Relaxed structures: P21/m MoTe2(001) on Fm-3m NaCl(110)

5 cells of MoTe2(001) on 5 of NaCl(110), with [120] along [1-11]; the film is strained by +2.4% and −3.9% in the plane and +1.5% along its normal. The learned potential PET-MAD placed the film on the substrate, for up to three pairs of terminations. DFT then relaxed up to 6 Å on each side of the interface, with the rest of the substrate held and the rest of the film rigid, and the same atoms of each slab alone.

The interface (50 Cl, 20 Mo, 50 Na and 40 Te atoms), relaxed in r2SCAN+rVV10:
160
Lattice="-7.8509 5.5514 0 -3.9255 -11.1029 0 0 0 46.08" pbc="T T F"
Cl -9.809 -5.552 7.121
Cl -5.883 -5.552 7.121
Cl -9.809 0 7.121
Cl -5.883 0 7.121
Cl -1.958 0 7.121
Na -5.893 -8.324 7.321
Na -9.818 -2.773 7.321
Na -5.893 -2.773 7.321
Na -1.967 -2.773 7.321
Na -5.893 2.779 7.321
Na -11.77 -5.549 9.04
Na -7.845 -5.549 9.04
Na -3.919 -5.549 9.04
Na -7.845 0.002 9.04
Na -3.919 0.002 9.04
Cl -3.927 -8.327 9.134
Cl -7.852 -2.775 9.134
Cl -3.927 -2.775 9.134
Cl -7.852 2.776 9.134
Cl -3.927 2.776 9.134
Na -5.891 -8.326 11.108
Cl -9.813 -5.551 11.06
Cl -5.887 -5.551 11.06
Na -9.817 -2.775 11.108
Na -5.891 -2.775 11.108
Na -1.966 -2.775 11.108
Cl -9.813 0 11.06
Cl -5.887 0 11.06
Cl -1.962 0 11.06
Na -5.891 2.776 11.108
Cl -3.925 -8.327 13.042
Na -7.851 -5.551 13.042
Na -3.925 -5.551 13.042
Cl -7.851 -2.776 13.042
Cl -3.926 -2.776 13.042
Na -7.851 0 13.042
Na -3.925 0 13.042
Na 0 0 13.042
Cl -7.851 2.776 13.042
Cl -3.926 2.776 13.042
Na -5.888 -8.327 15.005
Cl -9.814 -5.551 15.005
Cl -5.888 -5.551 15.005
Cl -1.963 -5.551 15.005
Na -9.814 -2.776 15.005
Na -5.888 -2.776 15.005
Na -1.963 -2.776 15.005
Cl -5.888 0 15.005
Cl -1.963 0 15.005
Na -5.888 2.776 15.005
Cl -3.925 -8.327 16.968
Na -7.851 -5.551 16.968
Na -3.925 -5.551 16.968
Cl -7.851 -2.776 16.968
Cl -3.926 -2.776 16.968
Na -7.851 0 16.968
Na -3.925 0 16.968
Na 0 0 16.968
Cl -7.851 2.776 16.968
Cl -3.926 2.776 16.968
Na -5.888 -8.327 18.93
Cl -9.814 -5.551 18.93
Cl -5.888 -5.551 18.93
Cl -1.963 -5.551 18.93
Na -9.814 -2.776 18.93
Na -5.888 -2.776 18.93
Na -1.963 -2.776 18.93
Cl -5.888 0 18.93
Cl -1.963 0 18.93
Na -5.888 2.776 18.93
Cl -3.909 -8.32 20.893
Na -11.771 -5.551 20.876
Na -7.86 -5.555 20.879
Na -3.91 -5.539 20.881
Cl -7.862 -2.776 20.904
Cl -3.922 -2.77 20.902
Na -7.859 -0.002 20.888
Na -3.927 -0.001 20.883
Cl -7.856 2.773 20.896
Cl -3.927 2.772 20.88
Cl -5.883 -5.54 22.831
Na -5.843 -8.324 22.859
Cl -9.833 -5.539 22.876
Na -9.819 -2.773 22.948
Na -5.919 -2.767 22.904
Na -1.944 -2.787 22.933
Cl -9.801 -0.006 22.906
Cl -5.912 0.005 22.873
Cl -1.935 -0.009 22.863
Na -5.911 2.787 22.894
Na -3.916 0.022 24.647
Cl -7.803 -8.28 24.672
Na -3.961 -5.558 24.703
Na -7.83 -5.534 24.685
Cl -3.954 -8.327 24.844
Cl -3.959 -2.78 24.768
Na -7.837 -0.006 24.808
Na -0.006 -0.006 24.777
Cl -7.825 2.763 24.847
Cl -7.859 -2.786 24.855
Te -9.228 -5.548 27.898
Te -2.92 -4.434 27.899
Te -9.977 -2.194 27.891
Te -3.72 -1.072 27.934
Te -4.547 2.217 27.939
Te -4.867 -10.003 28.469
Te -5.641 -6.669 28.459
Te -6.411 -3.34 28.471
Te -7.203 -0.005 28.479
Te -8.002 3.347 28.513
Mo -10.257 -4.019 29.845
Mo -3.184 -6.267 29.86
Mo -3.968 -2.935 29.855
Mo -4.767 0.411 29.907
Mo -5.554 3.744 29.883
Mo -7.589 -5.295 30.046
Mo -6.808 -8.621 30.058
Mo -8.368 -1.974 30.052
Mo -2.104 -0.83 30.082
Mo -9.155 1.367 30.054
Te -4.351 -8.216 31.417
Te -5.138 -4.887 31.411
Te -5.922 -1.571 31.43
Te -6.72 1.782 31.445
Te -7.493 5.124 31.428
Te -7.836 -7.113 32.023
Te -8.636 -3.797 32.011
Te -2.354 -2.686 32.022
Te -9.409 -0.466 32.013
Te -3.131 0.666 32.047
Te -3.767 -9.854 35.056
Te -4.552 -6.523 35.056
Te -5.337 -3.192 35.056
Te -6.122 0.139 35.056
Te -6.908 3.47 35.056
Te -8.099 -5.406 35.649
Te -1.819 -4.296 35.649
Te -8.884 -2.075 35.649
Te -2.604 -0.965 35.649
Te -3.389 2.366 35.649
Mo -3.49 -8.025 37.016
Mo -10.556 -5.804 37.016
Mo -4.275 -4.694 37.016
Mo -5.061 -1.363 37.016
Mo -5.846 1.967 37.016
Mo -5.38 -10.063 37.208
Mo -6.165 -6.732 37.208
Mo -6.95 -3.401 37.208
Mo -7.735 -0.071 37.208
Mo -8.52 3.26 37.208
Te -8.619 -7.131 38.605
Te -2.338 -6.02 38.605
Te -9.404 -3.8 38.605
Te -3.123 -2.689 38.605
Te -3.908 0.641 38.605
Te -5.102 -8.232 39.167
Te -5.887 -4.902 39.167
Te -6.672 -1.571 39.167
Te -0.391 -0.461 39.167
Te -7.457 1.76 39.167

The strained slab of P21/m MoTe2(001) alone (20 Mo and 40 Te atoms), relaxed in r2SCAN+rVV10:
60
Lattice="-7.8509 5.5514 0 -3.9255 -11.1029 0 0 0 25.6" pbc="T T F"
Te -9.178 -5.519 7.163
Te -2.898 -4.408 7.162
Te -9.964 -2.187 7.164
Te -3.683 -1.077 7.164
Te -4.468 2.254 7.163
Te -4.81 -9.976 7.735
Te -5.596 -6.644 7.737
Te -6.38 -3.314 7.735
Te -7.165 0.017 7.736
Te -7.951 3.348 7.737
Mo -3.15 -6.234 9.125
Mo -10.215 -4.016 9.124
Mo -3.934 -2.907 9.124
Mo -4.72 0.427 9.125
Mo -5.505 3.757 9.124
Mo -6.762 -8.607 9.306
Mo -7.549 -5.272 9.307
Mo -8.333 -1.943 9.307
Mo -2.053 -0.83 9.307
Mo -9.118 1.386 9.306
Te -4.315 -8.198 10.684
Te -5.101 -4.866 10.685
Te -5.885 -1.536 10.684
Te -6.671 1.795 10.684
Te -7.456 5.126 10.684
Te -7.79 -7.102 11.27
Te -8.577 -3.77 11.272
Te -2.295 -2.66 11.27
Te -9.361 -0.44 11.271
Te -3.081 0.67 11.273
Te -4.042 -6.373 14.246
Te -11.108 -4.153 14.246
Te -4.827 -3.043 14.246
Te -5.612 0.288 14.246
Te -6.397 3.619 14.246
Te -6.804 -8.588 14.838
Te -7.589 -5.257 14.838
Te -8.374 -1.926 14.838
Te -2.094 -0.815 14.838
Te -9.159 1.405 14.838
Mo -2.98 -7.876 16.206
Mo -10.046 -5.655 16.206
Mo -3.765 -4.545 16.206
Mo -4.55 -1.214 16.206
Mo -5.335 2.117 16.206
Mo -4.869 -9.914 16.397
Mo -5.654 -6.583 16.397
Mo -6.44 -3.252 16.397
Mo -7.225 0.079 16.397
Mo -8.01 3.41 16.397
Te -8.109 -6.981 17.794
Te -8.894 -3.65 17.794
Te -2.613 -2.54 17.794
Te -9.679 -0.32 17.794
Te -3.398 0.791 17.794
Te -4.591 -8.083 18.356
Te -5.377 -4.752 18.356
Te -6.162 -1.421 18.356
Te -6.947 1.909 18.356
Te -7.732 5.24 18.356

The interface (50 Cl, 20 Mo, 50 Na and 40 Te atoms), relaxed in r2SCAN+rVV10:
160
Lattice="-7.8509 5.5514 0 -3.9255 -11.1029 0 0 0 46.08" pbc="T T F"
Cl -9.809 -5.552 7.114
Cl -5.883 -5.552 7.114
Cl -9.809 0 7.114
Cl -5.883 0 7.114
Cl -1.958 0 7.114
Na -5.893 -8.324 7.314
Na -9.818 -2.773 7.314
Na -5.893 -2.773 7.314
Na -1.967 -2.773 7.314
Na -5.893 2.779 7.314
Na -11.77 -5.549 9.033
Na -7.845 -5.549 9.033
Na -3.919 -5.549 9.033
Na -7.845 0.002 9.033
Na -3.919 0.002 9.033
Cl -3.927 -8.327 9.127
Cl -7.852 -2.775 9.127
Cl -3.927 -2.775 9.127
Cl -7.852 2.776 9.127
Cl -3.927 2.776 9.127
Na -5.891 -8.326 11.101
Cl -9.813 -5.551 11.053
Cl -5.887 -5.551 11.053
Na -9.817 -2.775 11.101
Na -5.891 -2.775 11.101
Na -1.966 -2.775 11.101
Cl -9.813 0 11.053
Cl -5.887 0 11.053
Cl -1.962 0 11.053
Na -5.891 2.776 11.101
Cl -3.925 -8.327 13.035
Na -7.851 -5.551 13.035
Na -3.925 -5.551 13.035
Cl -7.851 -2.776 13.035
Cl -3.926 -2.776 13.035
Na -7.851 0 13.035
Na -3.925 0 13.035
Na 0 0 13.035
Cl -7.851 2.776 13.035
Cl -3.926 2.776 13.035
Na -5.888 -8.327 14.998
Cl -9.814 -5.551 14.998
Cl -5.888 -5.551 14.998
Cl -1.963 -5.551 14.998
Na -9.814 -2.776 14.998
Na -5.888 -2.776 14.998
Na -1.963 -2.776 14.998
Cl -5.888 0 14.998
Cl -1.963 0 14.998
Na -5.888 2.776 14.998
Cl -3.925 -8.327 16.961
Na -7.851 -5.551 16.961
Na -3.925 -5.551 16.961
Cl -7.851 -2.776 16.961
Cl -3.926 -2.776 16.961
Na -7.851 0 16.961
Na -3.925 0 16.961
Na 0 0 16.961
Cl -7.851 2.776 16.961
Cl -3.926 2.776 16.961
Na -5.888 -8.327 18.924
Cl -9.814 -5.551 18.924
Cl -5.888 -5.551 18.924
Cl -1.963 -5.551 18.924
Na -9.814 -2.776 18.924
Na -5.888 -2.776 18.924
Na -1.963 -2.776 18.924
Cl -5.888 0 18.924
Cl -1.963 0 18.924
Na -5.888 2.776 18.924
Cl -3.925 -8.323 20.875
Na -7.852 -5.552 20.87
Na -3.927 -5.554 20.874
Na -11.767 -5.546 20.868
Cl -7.844 -2.774 20.884
Cl -3.933 -2.782 20.887
Na -7.845 0.004 20.878
Na -3.944 -0.008 20.867
Cl -7.843 2.778 20.891
Cl -3.941 2.773 20.889
Cl -1.979 -0.003 22.81
Na -5.935 -8.328 22.866
Cl -9.787 -5.567 22.865
Cl -5.909 -5.545 22.867
Na -9.783 -2.79 22.88
Na -5.899 -2.761 22.916
Na -1.95 -2.778 22.875
Cl -9.798 -0.005 22.86
Cl -5.903 0.012 22.887
Na -5.887 2.774 22.936
Na -0.029 -0.027 24.645
Cl -3.954 -8.394 24.665
Na -3.925 -5.565 24.651
Na -3.896 0.016 24.693
Na -7.845 -5.546 24.778
Cl -7.857 -2.763 24.819
Cl -3.89 -2.74 24.755
Na -7.869 0.007 24.782
Cl -7.878 2.787 24.815
Cl -7.843 -8.329 24.854
Te -3.615 -7.484 27.905
Te -10.697 -5.278 27.866
Te -4.442 -4.2 27.901
Te -5.224 -0.842 27.856
Te -5.998 2.478 27.863
Te -7.212 -6.368 28.439
Te -1.731 -1.932 28.425
Te -8.795 0.283 28.439
Te -2.502 1.393 28.431
Te -8.001 -3.063 28.483
Mo -9.668 -6.798 29.819
Mo -10.448 -3.462 29.844
Mo -4.179 -2.336 29.817
Mo -4.955 0.982 29.826
Mo -3.383 -5.678 29.874
Mo -5.272 -7.743 30.024
Mo -6.842 -1.081 30.016
Mo -0.557 0.017 30.014
Mo -7.628 2.256 30.01
Mo -6.048 -4.437 30.053
Te -7.726 -8.157 31.383
Te -8.512 -4.837 31.399
Te -2.225 -3.696 31.391
Te -9.283 -1.498 31.405
Te -3.01 -0.387 31.379
Te -4.234 -9.257 31.983
Te -5.012 -5.931 32.015
Te -5.787 -2.579 31.985
Te -6.586 0.751 31.975
Te -7.36 4.074 31.978
Te -7.75 -6.367 35.018
Te -8.535 -3.036 35.018
Te -2.255 -1.926 35.018
Te -9.32 0.295 35.018
Te -3.04 1.405 35.018
Te -4.197 -7.489 35.613
Te -11.263 -5.268 35.613
Te -4.982 -4.158 35.613
Te -5.767 -0.827 35.613
Te -6.552 2.504 35.613
Mo -8.023 -8.196 36.981
Mo -8.808 -4.865 36.981
Mo -2.527 -3.755 36.981
Mo -9.593 -1.534 36.981
Mo -3.312 -0.424 36.981
Mo -5.351 -9.494 37.177
Mo -6.136 -6.163 37.177
Mo -6.921 -2.832 37.177
Mo -0.64 -1.722 37.177
Mo -7.706 0.499 37.177
Te -3.684 -5.766 38.563
Te -10.75 -3.546 38.563
Te -4.469 -2.436 38.563
Te -5.254 0.895 38.563
Te -6.039 4.226 38.563
Te -6.417 -7.991 39.139
Te -7.202 -4.66 39.139
Te -7.987 -1.329 39.139
Te -1.707 -0.219 39.139
Te -8.773 2.002 39.139

The strained slab of P21/m MoTe2(001) alone (20 Mo and 40 Te atoms), relaxed in r2SCAN+rVV10:
60
Lattice="-7.8509 5.5514 0 -3.9255 -11.1029 0 0 0 25.6" pbc="T T F"
Te -3.65 -7.505 7.189
Te -10.715 -5.285 7.189
Te -4.435 -4.174 7.189
Te -5.219 -0.844 7.189
Te -6.005 2.487 7.189
Te -7.225 -6.372 7.764
Te -8.01 -3.041 7.764
Te -1.729 -1.931 7.764
Te -8.795 0.29 7.764
Te -2.514 1.4 7.765
Mo -9.669 -6.791 9.145
Mo -3.389 -5.68 9.145
Mo -10.454 -3.46 9.145
Mo -4.173 -2.35 9.145
Mo -4.958 0.981 9.145
Mo -5.277 -7.747 9.344
Mo -6.062 -4.416 9.344
Mo -6.847 -1.085 9.344
Mo -0.566 0.025 9.344
Mo -7.632 2.246 9.344
Te -7.728 -8.163 10.708
Te -8.513 -4.832 10.708
Te -2.232 -3.722 10.708
Te -9.299 -1.501 10.707
Te -3.018 -0.391 10.707
Te -4.219 -9.25 11.301
Te -5.004 -5.918 11.301
Te -5.789 -2.588 11.301
Te -6.574 0.743 11.301
Te -7.359 4.074 11.301
Te -7.544 -6.287 14.248
Te -8.329 -2.956 14.248
Te -2.049 -1.845 14.248
Te -9.114 0.375 14.248
Te -2.834 1.485 14.248
Te -3.991 -7.409 14.844
Te -11.057 -5.188 14.844
Te -4.776 -4.078 14.844
Te -5.561 -0.747 14.844
Te -6.346 2.584 14.844
Mo -7.817 -8.116 16.211
Mo -8.602 -4.785 16.211
Mo -2.321 -3.675 16.211
Mo -9.387 -1.454 16.211
Mo -3.106 -0.344 16.211
Mo -5.145 -9.414 16.408
Mo -5.93 -6.083 16.408
Mo -6.715 -2.752 16.408
Mo -7.5 0.579 16.408
Mo -8.285 3.91 16.408
Te -9.759 -6.797 17.794
Te -3.478 -5.686 17.794
Te -10.544 -3.466 17.794
Te -4.263 -2.355 17.794
Te -5.049 0.975 17.794
Te -6.211 -7.91 18.369
Te -6.996 -4.58 18.369
Te -7.782 -1.249 18.369
Te -1.501 -0.139 18.369
Te -8.567 2.082 18.369
